Relaxed crystal structures

Cs2In7Sb (P-4m2), relaxed in r2SCAN+rVV10:
{"group": "P-4m2", "cell": {"a": 5.151, "c": 12.165}, "sites": [["Cs", "2g", 0, 0.5, 0.2521], ["In", "1a", 0, 0, 0], ["In", "1b", 0.5, 0.5, 0], ["In", "1c", 0.5, 0.5, 0.5], ["In", "2g", 0, 0.5, 0.6321], ["In", "2g", 0, 0.5, 0.8724], ["Sb", "1d", 0, 0, 0.5]]}

Cs2In7Sb (P4mm), relaxed in r2SCAN+rVV10:
{"group": "P4mm", "cell": {"a": 5.174, "c": 12.081}, "sites": [["Cs", "1a", 0, 0, 0], ["Cs", "1b", 0.5, 0.5, 0.4941], ["In", "2c", 0.5, 0, 0.2421], ["In", "2c", 0.5, 0, 0.7491], ["Sb", "1a", 0, 0, 0.3811], ["In", "1a", 0, 0, 0.6256], ["In", "1b", 0.5, 0.5, 0.8804], ["In", "1b", 0.5, 0.5, 0.1204]]}
